Relaxed structures: Fm-3m CaO(100) on R-3m RbTmO2(0001)

5 cells of CaO(100) on 6 of RbTmO2(0001), with [011] along [11-20]; the film is strained by +4.4% and +0.4% in the plane and −0.9% along its normal. The learned potential PET-MAD placed the film on the substrate, for up to three pairs of terminations. DFT then relaxed up to 6 Å on each side of the interface, with the rest of the substrate held and the rest of the film rigid, and the same atoms of each slab alone.

The interface (40 Ca, 76 O, 18 Rb and 18 Tm atoms), relaxed in r2SCAN+rVV10:
152
Lattice="-1.7016 2.9473 0 -15.3147 -8.842 0 0 0 53.76" pbc="T T F"
Rb -13.739 -5.969 7.364
Rb -8.634 -3.022 7.364
Rb -3.53 -0.075 7.364
O -11.975 -6.911 9.212
O -6.87 -3.964 9.212
O -1.765 -1.016 9.212
O -15.275 -6.85 9.317
O -10.17 -3.903 9.317
O -5.065 -0.955 9.317
Tm -11.907 -4.907 10.324
Tm -6.802 -1.959 10.324
Tm -1.697 0.988 10.324
Tm -13.626 -7.865 10.471
Tm -8.521 -4.917 10.471
Tm -3.417 -1.97 10.471
O -13.591 -5.878 11.615
O -10.248 -5.914 11.563
O -5.143 -2.966 11.563
O -8.486 -2.93 11.615
O -3.381 0.017 11.615
O -0.038 -0.019 11.563
Rb -15.315 -6.877 13.667
Rb -11.911 -6.877 13.667
Rb -10.21 -3.93 13.667
Rb -6.807 -3.93 13.667
Rb -5.105 -0.982 13.667
Rb -1.702 -0.982 13.667
O -13.613 -7.86 15.774
O -11.912 -4.912 15.774
O -8.508 -4.912 15.774
O -6.807 -1.965 15.774
O -3.403 -1.965 15.774
O -1.702 0.982 15.774
Tm -13.613 -5.895 16.897
Tm -10.21 -5.895 16.897
Tm -8.508 -2.947 16.897
Tm -5.105 -2.947 16.897
Tm -3.403 0 16.897
Tm 0 0 16.897
O -15.315 -6.877 18.021
O -11.911 -6.877 18.021
O -10.21 -3.93 18.021
O -6.807 -3.93 18.021
O -5.105 -0.982 18.021
O -1.702 -0.982 18.021
Rb -13.613 -7.86 20.128
Rb -11.912 -4.912 20.128
Rb -8.508 -4.912 20.128
Rb -6.807 -1.965 20.128
Rb -3.403 -1.965 20.128
Rb -1.702 0.982 20.128
O -13.637 -5.906 22.215
O -8.534 -2.959 22.209
O -3.429 -0.012 22.21
O -15.282 -8.82 22.267
O -10.177 -5.873 22.266
O -5.073 -2.926 22.256
Tm -11.901 -6.868 23.297
Tm -6.796 -3.921 23.288
Tm -1.688 -0.972 23.296
Tm -15.33 -6.883 23.439
Tm -10.224 -3.935 23.434
Tm -5.12 -0.988 23.422
O -11.954 -4.934 24.423
O -6.85 -1.987 24.413
O -1.75 0.957 24.419
O -13.55 -7.82 24.525
O -8.441 -4.87 24.52
O -3.348 -1.929 24.517
Rb -13.482 -5.815 26.314
Rb -8.374 -2.868 26.299
Rb -3.314 0.06 26.302
O -12.427 -7.132 29.81
Ca -14.824 -6.552 29.823
Ca -11.728 -4.764 29.808
O -6.309 -3.6 29.84
O -3.226 -1.821 29.824
Ca -5.622 -1.239 29.793
Ca -2.54 0.539 29.849
O -9.354 -5.358 29.863
Ca -8.687 -3.009 29.859
O -0.176 -0.06 29.872
Ca -12.423 -7.13 32.141
O -14.803 -6.54 32.143
O -11.746 -4.775 32.138
Ca -3.24 -1.829 32.147
O -5.617 -1.236 32.133
Ca -9.366 -5.366 32.163
Ca -6.292 -3.591 32.154
O -8.679 -3.004 32.156
Ca -0.17 -0.056 32.166
O -2.557 0.53 32.152
O -12.424 -7.131 34.516
Ca -14.807 -6.542 34.516
O -9.361 -5.363 34.516
Ca -11.744 -4.773 34.516
O -6.298 -3.594 34.516
Ca -8.681 -3.005 34.516
O -3.235 -1.826 34.516
Ca -5.618 -1.237 34.516
O -0.172 -0.058 34.516
Ca -2.555 0.532 34.516
Ca -12.424 -7.131 36.89
O -14.807 -6.542 36.89
Ca -9.361 -5.363 36.89
O -11.744 -4.773 36.89
Ca -6.298 -3.594 36.89
O -8.681 -3.005 36.89
Ca -3.235 -1.826 36.89
O -5.618 -1.237 36.89
Ca -0.172 -0.058 36.89
O -2.555 0.532 36.89
O -12.424 -7.131 39.264
Ca -14.807 -6.542 39.264
O -9.361 -5.363 39.264
Ca -11.744 -4.773 39.264
O -6.298 -3.594 39.264
Ca -8.681 -3.005 39.264
O -3.235 -1.826 39.264
Ca -5.618 -1.237 39.264
O -0.172 -0.058 39.264
Ca -2.555 0.532 39.264
Ca -12.424 -7.131 41.638
O -14.807 -6.542 41.638
Ca -9.361 -5.363 41.638
O -11.744 -4.773 41.638
Ca -6.298 -3.594 41.638
O -8.681 -3.005 41.638
Ca -3.235 -1.826 41.638
O -5.618 -1.237 41.638
Ca -0.172 -0.058 41.638
O -2.555 0.532 41.638
O -12.427 -7.132 43.999
Ca -14.804 -6.542 44.005
O -9.364 -5.364 43.999
Ca -11.742 -4.774 44.005
O -6.301 -3.595 43.999
Ca -8.678 -3.006 44.005
O -3.238 -1.827 43.999
Ca -5.616 -1.237 44.005
O -0.175 -0.059 43.999
Ca -2.553 0.531 44.005
Ca -12.423 -7.134 46.336
O -14.808 -6.545 46.312
Ca -9.36 -5.365 46.336
O -11.745 -4.777 46.312
Ca -6.297 -3.597 46.336
O -8.682 -3.008 46.312
Ca -3.234 -1.829 46.336
O -5.619 -1.24 46.312
Ca -0.171 -0.06 46.336
O -2.556 0.528 46.312

The strained slab of Fm-3m CaO(100) alone (40 Ca and 40 O atoms), relaxed in r2SCAN+rVV10:
80
Lattice="-1.7016 2.9473 0 -15.3147 -8.842 0 0 0 30.24" pbc="T T F"
O -12.425 -7.128 6.887
Ca -14.806 -6.539 6.87
O -9.362 -5.36 6.887
Ca -11.743 -4.771 6.87
O -6.299 -3.591 6.887
Ca -8.68 -3.002 6.87
O -3.236 -1.823 6.887
Ca -5.617 -1.234 6.87
O -0.173 -0.055 6.887
Ca -2.554 0.535 6.87
Ca -12.424 -7.128 9.198
O -14.807 -6.538 9.188
Ca -9.361 -5.36 9.198
O -11.744 -4.77 9.188
Ca -6.298 -3.591 9.198
O -8.681 -3.001 9.188
Ca -3.235 -1.823 9.198
O -5.618 -1.233 9.188
Ca -0.172 -0.055 9.198
O -2.555 0.535 9.188
O -12.424 -7.127 11.559
Ca -14.806 -6.538 11.559
O -9.361 -5.359 11.559
Ca -11.743 -4.769 11.559
O -6.298 -3.59 11.559
Ca -8.68 -3.001 11.559
O -3.235 -1.822 11.559
Ca -5.617 -1.233 11.559
O -0.172 -0.054 11.559
Ca -2.554 0.536 11.559
Ca -12.424 -7.127 13.934
O -14.806 -6.538 13.934
Ca -9.361 -5.359 13.934
O -11.743 -4.769 13.934
Ca -6.298 -3.59 13.934
O -8.68 -3.001 13.934
Ca -3.235 -1.822 13.934
O -5.617 -1.233 13.934
Ca -0.172 -0.054 13.934
O -2.554 0.536 13.934
O -12.424 -7.127 16.308
Ca -14.806 -6.538 16.308
O -9.361 -5.359 16.308
Ca -11.743 -4.769 16.308
O -6.298 -3.59 16.308
Ca -8.68 -3.001 16.308
O -3.235 -1.822 16.308
Ca -5.617 -1.233 16.308
O -0.172 -0.054 16.308
Ca -2.554 0.536 16.308
Ca -12.424 -7.127 18.682
O -14.806 -6.538 18.682
Ca -9.361 -5.359 18.682
O -11.743 -4.769 18.682
Ca -6.298 -3.59 18.682
O -8.68 -3.001 18.682
Ca -3.235 -1.822 18.682
O -5.617 -1.233 18.682
Ca -0.172 -0.054 18.682
O -2.554 0.536 18.682
O -12.427 -7.128 21.043
Ca -14.804 -6.538 21.049
O -9.364 -5.36 21.043
Ca -11.741 -4.77 21.049
O -6.301 -3.591 21.043
Ca -8.678 -3.001 21.049
O -3.238 -1.823 21.043
Ca -5.615 -1.233 21.049
O -0.175 -0.055 21.043
Ca -2.552 0.535 21.049
Ca -12.423 -7.13 23.379
O -14.808 -6.541 23.356
Ca -9.36 -5.362 23.379
O -11.745 -4.773 23.356
Ca -6.297 -3.593 23.379
O -8.682 -3.004 23.356
Ca -3.234 -1.825 23.379
O -5.619 -1.236 23.356
Ca -0.171 -0.056 23.379
O -2.556 0.532 23.356
